Relaxed surfaces of LaCu (Pnma)

Miller indices refer to the conventional cell with roughly a = 7.6 Å, b = 4.6 Å, c = 5.7 Å. A slab's termination, or an adsorbate's site, needn't be the most stable one. Unless it was free, the lattice is the bulk crystal's, which may come from another functional.

A (101) slab (8 Cu and 8 La atoms), relaxed in RPBE:
16
Lattice="4.6958 0 0 0 9.5936 0 0 0 24.3434" pbc="T T F"
La 1.174 6.752 8.135
La 1.174 2.805 8.877
Cu 3.522 5.113 9.169
Cu 1.174 9.459 9.645
Cu 3.522 1.118 10.062
Cu 1.174 5.313 10.567
La 3.522 7.774 10.827
La 3.522 3.673 11.812
La 1.174 0.829 12.532
La 1.174 6.321 13.516
Cu 3.522 8.783 13.777
Cu 1.174 3.384 14.281
Cu 3.522 4.636 14.698
Cu 1.174 8.983 15.174
La 3.522 1.697 15.466
La 3.522 7.344 16.209

A (101) slab with N added as an adsorbate (16 Cu, 16 La and 1 N atoms), relaxed in RPBE with the first 18 atoms held:
33
Lattice="9.3916 0 0 0 9.5936 0 0 0 24.3434" pbc="T T F"
La 1.174 6.752 6.885
La 5.87 6.752 6.885
La 1.174 2.805 7.627
La 5.87 2.805 7.627
Cu 3.522 5.113 7.919
Cu 8.218 5.113 7.919
Cu 1.174 9.459 8.395
Cu 5.87 9.459 8.395
Cu 3.522 1.118 8.812
Cu 8.218 1.118 8.812
Cu 1.174 5.313 9.317
Cu 5.87 5.313 9.317
La 3.522 7.774 9.577
La 8.218 7.774 9.577
La 3.522 3.673 10.562
La 8.218 3.673 10.562
La 1.174 0.829 11.282
La 5.87 0.829 11.282
La 5.87 6.386 12.382
La 1.174 6.35 12.472
Cu 3.548 8.675 12.653
Cu 8.191 8.675 12.653
Cu 1.174 3.366 12.975
Cu 5.87 3.365 13.017
Cu 3.588 4.583 13.45
Cu 8.152 4.583 13.449
Cu 1.174 9.038 13.937
Cu 5.87 9.011 13.969
La 3.512 1.636 14.188
La 8.229 1.637 14.188
N 1.174 7.065 14.825
La 3.31 7.199 15.293
La 8.43 7.198 15.294

A (101) slab with N added as an adsorbate (16 Cu, 16 La and 1 N atoms), relaxed in RPBE with the first 18 atoms held:
33
Lattice="9.3916 0 0 0 9.5936 0 0 0 24.3434" pbc="T T F"
La 1.174 6.752 6.885
La 5.87 6.752 6.885
La 1.174 2.805 7.627
La 5.87 2.805 7.627
Cu 3.522 5.113 7.919
Cu 8.218 5.113 7.919
Cu 1.174 9.459 8.395
Cu 5.87 9.459 8.395
Cu 3.522 1.118 8.812
Cu 8.218 1.118 8.812
Cu 1.174 5.313 9.317
Cu 5.87 5.313 9.317
La 3.522 7.774 9.577
La 8.218 7.774 9.577
La 3.522 3.673 10.562
La 8.218 3.673 10.562
La 1.174 0.829 11.282
La 5.87 0.829 11.282
La 1.174 6.32 12.247
La 5.87 6.295 12.235
Cu 3.546 8.68 12.525
Cu 8.194 8.68 12.525
Cu 5.87 3.388 13.023
Cu 1.174 3.451 13.002
Cu 3.522 4.604 13.397
Cu 8.218 4.604 13.397
N 1.174 1.434 13.742
Cu 1.174 8.887 13.907
Cu 5.87 8.889 13.894
La 3.343 1.646 14.317
La 8.397 1.646 14.317
La 3.564 7.2 14.945
La 8.176 7.201 14.945

A (101) slab (16 Cu and 16 La atoms), relaxed in RPBE with the first 18 atoms held:
32
Lattice="9.3916 0 0 0 9.5936 0 0 0 24.3434" pbc="T T F"
La 1.174 6.752 6.885
La 5.87 6.752 6.885
La 1.174 2.805 7.627
La 5.87 2.805 7.627
Cu 3.522 5.113 7.919
Cu 8.218 5.113 7.919
Cu 1.174 9.459 8.395
Cu 5.87 9.459 8.395
Cu 3.522 1.118 8.812
Cu 8.218 1.118 8.812
Cu 1.174 5.313 9.317
Cu 5.87 5.313 9.317
La 3.522 7.774 9.577
La 8.218 7.774 9.577
La 3.522 3.673 10.562
La 8.218 3.673 10.562
La 1.174 0.829 11.282
La 5.87 0.829 11.282
La 1.174 6.323 12.274
La 5.87 6.323 12.274
Cu 3.522 8.779 12.539
Cu 8.218 8.779 12.539
Cu 1.174 3.39 13.039
Cu 5.87 3.39 13.039
Cu 3.522 4.655 13.463
Cu 8.218 4.656 13.463
Cu 1.174 8.968 13.923
Cu 5.87 8.968 13.922
La 3.522 1.714 14.221
La 8.218 1.714 14.221
La 3.522 7.361 14.981
La 8.217 7.361 14.981
